Relaxed surfaces of TiSrF6 (P42/mcm)

Miller indices refer to the conventional cell with roughly a = 5.0 Å, c = 8.8 Å. A slab's termination, or an adsorbate's site, needn't be the most stable one. Unless it was free, the lattice is the bulk crystal's, which may come from another functional.

A (102) slab (48 F, 8 Sr and 8 Ti atoms), relaxed in r2SCAN with the first 24 atoms held:
64
Lattice="4.9784 0 0 0 13.4496 0 0 0 28.6267" pbc="T T F"
F 4.032 0.824 12.319
F 0.946 7.548 12.319
Ti 0 2.393 12.64
Sr 2.489 5.756 12.64
Ti 0 9.118 12.64
Sr 2.489 12.48 12.64
F 0.946 3.963 12.961
F 4.032 10.688 12.961
F 1.343 1.399 13.543
F 3.636 8.124 13.543
F 4.032 2.562 14.233
F 0.946 9.287 14.233
F 4.032 5.264 14.394
F 0.946 11.989 14.394
F 1.343 6.427 15.084
F 3.636 13.151 15.084
F 0.946 3.863 15.666
F 4.032 10.588 15.666
Sr 2.489 2.07 15.987
Ti 0 5.433 15.987
Sr 2.489 8.795 15.987
Ti 0 12.157 15.987
F 0.946 0.277 16.308
F 4.032 7.002 16.308
F 4.373 6.605 7.951
F 0.605 13.33 7.951
F 1.735 5.081 8.091
F 3.244 11.805 8.091
F 4.655 4.068 9.009
F 0.324 10.793 9.009
Ti 0.434 5.859 9.18
Ti 4.545 12.583 9.18
F 3.59 0.741 9.414
F 1.389 7.466 9.414
Sr 2.539 3.058 9.464
Sr 2.439 9.783 9.464
F 1.603 5.028 10.556
F 4.229 6.084 10.601
F 3.375 11.753 10.556
F 0.749 12.809 10.601
F 0.911 2.164 11.028
F 4.067 8.889 11.028
F 3.625 3.392 11.753
F 1.354 10.117 11.753
F 3.625 4.434 16.874
F 1.354 11.159 16.874
F 0.911 5.661 17.599
F 4.067 12.386 17.599
F 4.229 1.742 18.026
F 0.749 8.467 18.026
F 1.603 2.798 18.071
F 3.375 9.522 18.071
F 1.389 0.36 19.212
Sr 2.539 4.768 19.163
F 3.59 7.084 19.212
Sr 2.439 11.493 19.163
Ti 0.434 1.967 19.446
Ti 4.545 8.692 19.446
F 4.655 3.757 19.617
F 0.324 10.482 19.617
F 1.735 2.745 20.536
F 3.244 9.47 20.536
F 4.373 1.221 20.676
F 0.605 7.946 20.676
